Relaxed structures: HfSr on amorphous HfO2

The learned potential PET-MAD made the oxide and the electrode by melting and quenching. DFT then relaxed the atoms toward forces of 0.1 eV/Å.

A periodic stack of oxide and electrode (Hf58O84Sr15), relaxed in r2SCAN:
157
Lattice="10.5 0 0 0 10.5 0 0 0 25.2965" pbc="T T T"
Hf 0.909 4.499 0.127
O 5.31 3.826 0.228
O 0.889 9.629 0.19
O 3.185 7.852 0.549
O 6.71 5.815 0.583
O 9.497 7.86 0.562
O 7.462 9.566 0.551
Hf 1.09 1.104 0.675
Hf 4.637 5.963 0.682
O 9.495 0.789 0.758
Hf 7.522 7.634 0.963
Hf 7.809 4.111 1.143
Hf 3.738 2.972 1.209
Hf 1.143 7.868 1.262
O 5.134 1.067 1.383
O 1.76 3.455 1.731
Hf 4.155 9.453 1.776
O 2.514 0.167 1.915
O 9.595 3.568 2.032
O 5.482 7.593 2.003
O 7.289 2.315 2.099
O 4.117 4.819 2.252
Hf 9.046 1.398 2.679
O 0.618 1.472 2.74
O 0.933 6.329 2.663
O 8.104 7.443 2.909
O 0.101 8.833 2.878
O 7.178 4.963 3.011
O 2.668 8.398 2.962
O 3.967 2.363 3.168
O 7.614 0.124 3.33
Hf 5.877 1.353 3.341
Hf 0.581 3.728 3.628
O 4.778 10.097 3.562
Hf 1.33 10.243 3.656
Hf 6.384 6.84 3.939
Hf 9.92 7.163 3.975
Hf 4.15 4.044 4.226
O 9.227 2.641 4.343
O 2.253 4.784 4.345
Hf 2.602 6.86 4.256
O 9.742 5.151 4.431
O 6.061 3.105 4.519
O 4.591 6.026 4.513
O 9.917 0.215 4.67
Hf 7.892 4.193 4.75
O 6.252 8.514 5.006
O 1 7.4 5.224
Hf 7.931 9.788 5.182
O 2.528 10.306 5.192
O 6.183 0.678 5.388
O 1.034 2.713 5.412
O 8.937 8.095 5.49
O 7.101 5.826 5.593
Hf 4.509 9.694 5.624
O 3.538 7.917 5.829
Hf 9.768 1.754 6.205
O 4.095 3.453 6.201
O 7.86 2.989 6.485
Hf 5.935 2.281 6.692
O 8.479 0.245 6.858
O 4.144 0.881 6.879
Hf 2.508 2.133 6.941
Sr 1.459 8.873 7.112
O 0.842 0.841 7.159
Sr 4.451 5.915 7.16
Sr 8.178 6.989 7.577
Hf 7.73 10.489 8.813
Hf 4.772 0.646 8.902
Hf 0.538 1.027 9.218
Hf 5.404 8.448 9.698
Sr 10.133 4.311 9.981
Hf 2.882 2.471 10.196
Sr 6.091 3.843 10.671
Sr 2.581 6.552 10.669
Hf 10.096 9.13 10.696
Hf 2.804 9.941 10.674
Hf 8.847 1.314 11.228
Hf 7.57 7.703 11.275
Hf 6.361 0.014 11.535
Hf 0.945 1.319 12.096
Hf 10.054 6.895 12.759
Hf 4.68 8.611 12.777
Hf 3.714 1.001 12.952
Hf 1.6 9.035 13.165
Hf 8.975 9.483 13.354
Sr 2.571 4.513 13.722
Sr 9.041 3.359 14.073
Sr 6.743 6.373 14.424
Sr 6.38 0.433 15.146
Sr 1.487 0.839 15.84
Sr 10.063 7.373 16.428
Sr 3.765 7.844 16.896
Sr 4.495 3.739 17.176
O 1.601 8.104 18.01
O 1.071 0.813 18.346
Sr 9.492 2.782 18.264
O 3.477 5.632 18.472
O 9.122 8.757 18.842
O 3.969 2.126 18.852
Hf 0.606 9.476 19.072
Hf 1.702 6.465 19.408
O 1.019 3.292 19.518
O 4.386 7.996 19.496
O 7.784 1.505 19.623
O 5.957 4.011 19.597
Hf 5.07 6.008 19.663
Hf 2.251 1.746 19.818
O 9.087 4.615 19.78
Hf 5.755 1.902 20.011
O 5.977 10.278 19.97
Hf 9.296 6.761 20.069
Hf 8.123 9.975 20.156
O 2.249 10.037 20.359
O 7.08 6.251 20.473
O 0.65 7.895 20.546
Hf 4.312 9.529 20.751
O 10.067 10.305 20.785
Hf 7.585 4.263 21.037
O 2.22 5.303 21.052
O 4.146 1.161 21.18
Hf 0.375 4.319 21.199
O 7.794 8.467 21.368
O 4.703 6.121 21.57
O 1.757 2.274 21.762
O 6.485 2.652 21.755
O 9.204 3.168 22.03
O 9.396 5.906 21.956
Hf 0.956 9.455 22.17
Hf 6.532 7.112 22.382
O 5.147 8.721 22.373
O 6.897 5.053 22.828
O 2.349 7.606 22.8
O 3.974 3.705 22.914
Hf 2.98 5.583 22.886
Hf 3.226 1.738 22.989
O 2.78 10.162 23.021
O 0.989 4.835 23.27
O 10.181 8.394 23.262
O 0.065 0.432 23.434
Hf 9.263 2.031 23.617
Hf 5.873 3.471 23.562
O 7.994 0.377 23.702
O 5.201 1.498 23.754
Hf 9.674 6.502 23.869
Hf 3.748 8.533 23.911
O 4.723 6.671 24.011
O 7.763 7.43 24.029
O 7.562 2.727 24.719
Hf 9.357 9.63 24.713
O 0.244 2.689 24.803
O 2.76 1.875 25.015
Hf 6.403 0.634 25.068
O 2.963 4.898 25.128
O 0.884 6.527 25.104
O 4.959 9.624 25.138
O 9.252 4.999 25.181

A periodic stack of oxide and electrode (Hf58O84Sr15), relaxed in r2SCAN:
157
Lattice="10.5 0 0 0 10.5 0 0 0 24.7835" pbc="T T T"
Hf 6.149 1.761 0.144
Hf 8.546 9.636 0.16
Hf 3.607 9.444 0.27
O 10.11 8.303 0.535
Hf 5.798 6.898 0.625
O 2.292 0.553 0.651
O 1.671 5.443 0.971
O 7.431 5.734 1.136
O 4.916 0.447 1.238
O 2.104 8.188 1.308
O 7.182 8.589 1.261
O 7.513 0.741 1.39
O 4.311 5.671 1.419
O 3.005 3.139 1.608
O 5.901 3.107 1.561
O 9.686 4.721 1.603
O 0.253 2.326 1.678
O 4.758 8.282 1.784
O 9.59 10.189 2.088
Hf 1.086 4.135 2.33
Hf 3.186 0.91 2.511
Hf 0.186 8.575 2.502
Hf 4.669 4.104 2.639
Hf 6.295 9.806 2.618
Hf 8.973 1.531 2.667
Hf 8.285 5.336 3.042
Hf 3.198 8.466 3.081
O 9.35 7.127 3.207
O 1.713 9.971 3.164
O 6.12 5.272 3.538
O 8.443 3.324 3.644
O 1.546 7.288 3.63
O 4.481 10.166 3.712
O 2.71 4.454 3.803
O 7.433 0.65 3.987
O 4.816 2.658 4.121
O 0.082 4.737 4.088
O 6.455 8.565 4.186
O 10.034 1.249 4.418
O 2.362 1.569 4.417
O 4.075 7.168 4.569
O 10.193 9.157 4.588
Hf 2.316 6.071 4.987
O 7.978 6.03 5.113
Hf 1.352 10.45 5.158
Hf 9.937 3.193 5.29
Hf 9.583 7.276 5.296
Hf 6.23 1.942 5.472
Hf 3.212 3.066 5.546
Hf 5.905 5.794 5.477
Hf 5.061 8.994 5.527
O 2.935 9.359 5.657
Hf 8.738 10.463 5.716
O 3.854 5.054 6.109
O 8.215 1.959 6.214
O 1.288 3.395 6.165
O 6.472 3.954 6.184
O 0.765 6.561 6.207
O 6.252 10.497 6.3
O 8.616 8.562 6.487
O 4.491 2.004 6.604
O 0.042 0.217 6.705
O 5.633 7.413 6.753
Hf 7.86 3.641 7.72
Sr 0.515 4.916 8.025
Sr 7.514 7.739 8.479
Sr 5.194 0.839 8.595
Sr 4.059 6.513 8.566
Sr 0.214 0.043 9.055
Hf 5.967 3.953 10.115
Hf 8.476 5.01 10.433
Hf 8.01 2.02 10.557
Sr 2.049 3.283 11.057
Sr 3.651 9.454 11.513
Hf 7.261 9.562 11.796
Hf 6.204 6.441 11.968
Sr 0.645 6.885 11.953
Sr 5.236 2.441 13.101
Sr 0.167 0.279 13.579
Sr 8.734 3.767 13.572
Hf 3.683 5.607 13.807
Hf 8.219 7.76 13.93
Hf 5.474 8.363 14.012
Hf 1.634 3.825 14.407
Hf 7.351 0.02 14.582
Hf 6.214 5.796 15.109
Sr 3.776 0.375 15.829
Hf 3.686 3.833 16.352
Sr 10.344 6.434 16.445
Hf 6.973 8.385 16.63
Hf 0.745 2.215 16.807
Sr 7.583 2.686 16.912
Hf 9.208 10.137 16.909
Sr 3.49 7.242 17.018
O 3.413 9.656 18.024
O 1.28 7.712 18.058
O 9.913 3.075 18.228
Hf 1.385 9.721 18.249
O 3.591 4.046 18.446
O 5.033 1.342 18.693
O 10.16 5.799 18.685
O 6.244 8.754 18.719
O 7.986 0.948 18.799
O 9.954 9.896 18.923
O 1.36 1.258 18.977
Hf 3.148 2.175 19.122
O 7.326 3.599 19.099
O 4.299 6.566 19.115
Hf 9.911 1.439 19.538
Hf 4.742 9.913 19.525
Hf 6.206 6.82 19.6
Hf 9.111 4.485 19.692
Hf 0.608 7.095 19.909
Hf 8.123 9.488 19.87
Hf 6.503 2.06 20.004
Hf 3.705 4.978 20.282
O 7.841 5.891 20.328
O 1.61 8.947 20.363
O 3.422 0.701 20.651
O 2.008 5.887 20.721
O 9.503 8.088 20.705
O 6.355 0.097 20.759
O 4.794 3.007 20.826
O 2.228 3.216 20.794
O 9.834 2.962 20.968
O 5.43 5.601 21.097
O 6.948 8.087 21.132
O 8.997 0.506 21.197
O 4.397 8.851 21.228
O 10.12 5.57 21.292
O 7.156 2.761 21.802
Hf 2.61 9.648 21.921
Hf 1.134 4.42 22.115
Hf 8.553 6.89 22.086
Hf 3.439 2.11 22.32
Hf 5.846 4.294 22.515
Hf 6.067 9.377 22.575
O 1.71 0.864 22.689
Hf 8.782 1.927 22.671
O 7.54 5.377 23.031
O 4.251 0.171 23.192
O 2.057 5.738 23.352
O 7.939 8.441 23.382
O 10.161 3.372 23.509
O 2.21 8.541 23.548
O 7.119 0.399 23.576
O 4.822 2.85 23.742
O 2.157 3.127 23.666
O 9.891 6.265 23.741
O 5.12 5.556 23.945
O 5.165 8.317 24.037
O 9.738 0.694 24.107
O 7.75 2.952 24.336
Hf 0.945 1.664 24.506
Hf 3.379 4.624 24.512
Hf 8.773 4.744 24.575
Hf 1.126 7.101 24.568
